Relaxed structures: I4/mcm CuAl2(110) on P42/mnm MoO2(100)

2 cells of CuAl2(110) on 3 of MoO2(100), with [1-1-1] along [010]; the film is strained by +1.2% and −2.9% in the plane and +0.8% along its normal. The learned potential PET-MAD placed the film on the substrate, for up to three pairs of terminations. DFT then relaxed up to 6 Å on each side of the interface, with the rest of the substrate held and the rest of the film rigid, and the same atoms of each slab alone.

The interface (24 Al, 12 Cu, 15 Mo and 30 O atoms), relaxed in r2SCAN+rVV10:
81
Lattice="0 4.912 0 -8.1171 0 0 0 0 38.4" pbc="T T F"
O -6.77 0.172 7.065
O -4.064 0.172 7.065
O -1.359 0.172 7.065
Mo -5.415 0.019 8.405
Mo -2.71 0.019 8.405
Mo -0.004 0.019 8.405
O -6.766 3.776 9.277
O -4.06 3.776 9.277
O -1.354 3.776 9.277
O -5.411 1.397 9.648
O -2.705 1.397 9.648
O 0.001 1.397 9.648
Mo -6.765 2.443 10.821
Mo -4.059 2.443 10.821
Mo -1.354 2.443 10.821
O -5.412 3.531 11.825
O -2.707 3.531 11.825
O -0.001 3.531 11.825
O -6.764 1.068 12.146
O -4.058 1.068 12.146
O -1.353 1.068 12.146
Mo -5.411 0 13.237
Mo -2.706 0 13.237
Mo 0 0 13.237
O -4.064 3.846 14.295
O -6.775 3.859 14.336
O -1.335 3.871 14.332
O -8.101 1.386 14.594
O -5.432 1.376 14.589
O -2.683 1.416 14.6
Mo -4.117 2.461 15.643
Mo -6.764 2.452 15.712
Mo -1.292 2.468 15.65
O -2.716 3.475 16.704
O -5.387 3.491 16.8
O -4.069 1.033 16.975
O -8.091 3.375 17.028
O -1.425 1.095 17.056
O -6.74 1.078 17.206
Mo -2.73 4.861 17.961
Mo -5.295 4.895 18.164
Mo -0.168 0.231 18.399
Al -7.99 2.61 18.726
O -1.372 3.544 19.145
O -3.987 3.416 19.346
O -6.8 3.827 19.328
Al -4.279 1.708 20.004
Al -6.691 0.453 20.401
Al -2.565 3.789 20.456
Al -1.123 1.05 21.241
Al -5.279 3.473 22.167
Cu -3.176 2.214 22.314
Cu -5.257 1.022 22.362
Cu -1.185 3.484 22.416
Cu -7.326 4.707 22.605
Al -7.401 2.183 23.215
Al -3.134 4.776 23.197
Al -4.583 2.259 24.572
Al -1.83 2.261 24.555
Al -5.868 4.689 24.626
Al -0.6 4.777 24.613
Al -7.27 2.271 25.936
Al -3.212 4.727 25.936
Cu -5.24 1.044 26.733
Cu -3.211 2.272 26.71
Cu -1.182 3.5 26.733
Cu -7.27 4.728 26.71
Al -1.183 1.044 27.49
Al -5.242 3.5 27.49
Al -3.831 1.022 28.825
Al -6.651 1.061 28.825
Al -7.889 3.478 28.825
Al -2.592 3.517 28.825
Al -1.182 1.042 30.208
Al -5.24 3.497 30.208
Cu -5.242 1.043 30.912
Cu -1.183 3.499 30.912
Cu -3.211 2.268 30.965
Cu -7.27 4.724 30.965
Al -7.274 2.269 31.409
Al -3.215 4.725 31.409

The strained slab of I4/mcm CuAl2(110) alone (24 Al and 12 Cu atoms), relaxed in r2SCAN+rVV10:
36
Lattice="0 4.912 0 -8.1171 0 0 0 0 25.6" pbc="T T F"
Al -3.778 1.025 7.241
Al -6.558 1.094 7.242
Al -7.836 3.481 7.241
Al -2.499 3.55 7.242
Al -1.109 1.059 8.413
Al -5.168 3.515 8.412
Cu -5.168 1.059 9.393
Cu -3.138 2.287 9.416
Cu -1.109 3.515 9.393
Cu -7.197 4.743 9.416
Al -7.197 2.287 10.044
Al -3.138 4.743 10.044
Al -1.72 2.244 11.517
Al -4.556 2.331 11.517
Al -5.779 4.699 11.517
Al -0.497 4.787 11.517
Al -7.196 2.286 12.855
Al -3.138 4.742 12.855
Cu -3.138 2.288 13.63
Cu -7.196 4.744 13.63
Cu -5.166 1.06 13.652
Cu -1.108 3.516 13.652
Al -1.109 1.06 14.41
Al -5.168 3.516 14.41
Al -3.757 1.038 15.744
Al -6.577 1.077 15.745
Al -7.816 3.494 15.744
Al -2.519 3.533 15.745
Al -1.108 1.057 17.127
Al -5.167 3.513 17.127
Cu -5.168 1.058 17.832
Cu -1.109 3.514 17.832
Cu -3.138 2.284 17.884
Cu -7.196 4.74 17.884
Al -7.2 2.284 18.328
Al -3.142 4.74 18.328

The interface (24 Al, 12 Cu, 15 Mo and 30 O atoms), relaxed in r2SCAN+rVV10:
81
Lattice="0 4.912 0 -8.1171 0 0 0 0 38.4" pbc="T T F"
O -6.77 0.172 6.545
O -4.064 0.172 6.545
O -1.359 0.172 6.545
Mo -5.415 0.019 7.885
Mo -2.71 0.019 7.885
Mo -0.004 0.019 7.885
O -6.766 3.776 8.757
O -4.06 3.776 8.757
O -1.354 3.776 8.757
O -5.411 1.397 9.128
O -2.705 1.397 9.128
O 0.001 1.397 9.128
Mo -6.765 2.443 10.301
Mo -4.059 2.443 10.301
Mo -1.354 2.443 10.301
O -5.412 3.531 11.305
O -2.707 3.531 11.305
O -0.001 3.531 11.305
O -6.764 1.068 11.626
O -4.058 1.068 11.626
O -1.353 1.068 11.626
Mo -5.411 0 12.717
Mo -2.706 0 12.717
Mo 0 0 12.717
O -6.764 3.838 13.774
O -4.054 3.827 13.792
O -1.358 3.828 13.789
O -8.114 1.366 14.104
O -5.414 1.365 14.106
O -2.708 1.375 14.143
Mo -4.118 2.457 15.139
Mo -1.295 2.459 15.135
Mo -6.764 2.492 15.155
O -2.699 3.476 16.313
O -8.101 3.573 16.268
O -5.435 3.57 16.28
O -6.771 1.095 16.621
O -4.094 1.156 16.688
O -1.318 1.166 16.675
Mo -2.7 4.889 17.422
Mo -8.035 4.894 17.611
Mo -5.512 4.886 17.615
O -6.791 3.685 18.765
O -3.953 4.776 18.941
O -1.472 0.002 18.98
Al -2.787 0.243 20.341
Al -6.771 2.889 20.355
Cu -6.827 0.429 21.253
Cu -4.81 1.618 21.308
Cu -2.763 2.752 21.309
Cu -0.717 4.018 21.358
Al -0.729 1.593 21.934
Al -4.802 4.055 22.006
Al -3.415 1.56 23.418
Al -6.208 1.651 23.403
Al -7.436 4.054 23.381
Al -2.168 4.075 23.383
Al -0.758 1.621 24.705
Al -4.811 4.075 24.738
Cu -4.815 1.619 25.548
Cu -0.755 4.074 25.522
Cu -6.848 0.396 25.566
Cu -2.781 2.846 25.575
Al -2.785 0.392 26.358
Al -6.843 2.848 26.358
Al -5.428 0.357 27.682
Al -0.146 0.433 27.68
Al -1.37 2.813 27.682
Al -4.204 2.889 27.68
Al -2.79 0.393 29.078
Al -6.848 2.849 29.078
Cu -6.846 0.395 29.776
Cu -4.817 1.622 29.798
Cu -2.787 2.851 29.776
Cu -0.758 4.078 29.798
Al -0.76 1.621 30.721
Al -4.818 4.077 30.721
Al -6.208 1.635 31.941
Al -3.425 1.605 31.941
Al -7.483 4.061 31.941
Al -2.15 4.091 31.941

The strained slab of I4/mcm CuAl2(110) alone (24 Al and 12 Cu atoms), relaxed in r2SCAN+rVV10:
36
Lattice="0 4.912 0 -8.1171 0 0 0 0 25.6" pbc="T T F"
Al -2.795 0.406 7.108
Al -6.854 2.862 7.108
Cu -6.854 0.406 7.648
Cu -2.795 2.862 7.648
Cu -4.824 1.634 7.678
Cu -0.766 4.09 7.678
Al -0.766 1.634 8.419
Al -4.824 4.09 8.418
Al -3.419 1.606 9.781
Al -6.23 1.662 9.781
Al -7.477 4.062 9.781
Al -2.171 4.118 9.781
Al -0.766 1.634 11.139
Al -4.825 4.09 11.139
Cu -6.854 0.406 11.949
Cu -4.824 1.634 11.919
Cu -2.796 2.862 11.949
Cu -0.766 4.09 11.919
Al -2.795 0.405 12.743
Al -6.854 2.861 12.743
Al -5.439 0.37 14.067
Al -0.156 0.447 14.066
Al -1.38 2.826 14.067
Al -4.215 2.903 14.066
Al -2.8 0.407 15.463
Al -6.859 2.863 15.463
Cu -6.856 0.408 16.162
Cu -4.827 1.636 16.183
Cu -2.797 2.864 16.162
Cu -0.768 4.092 16.183
Al -0.77 1.635 17.107
Al -4.829 4.091 17.107
Al -6.218 1.649 18.326
Al -3.435 1.619 18.326
Al -7.494 4.075 18.326
Al -2.16 4.105 18.326
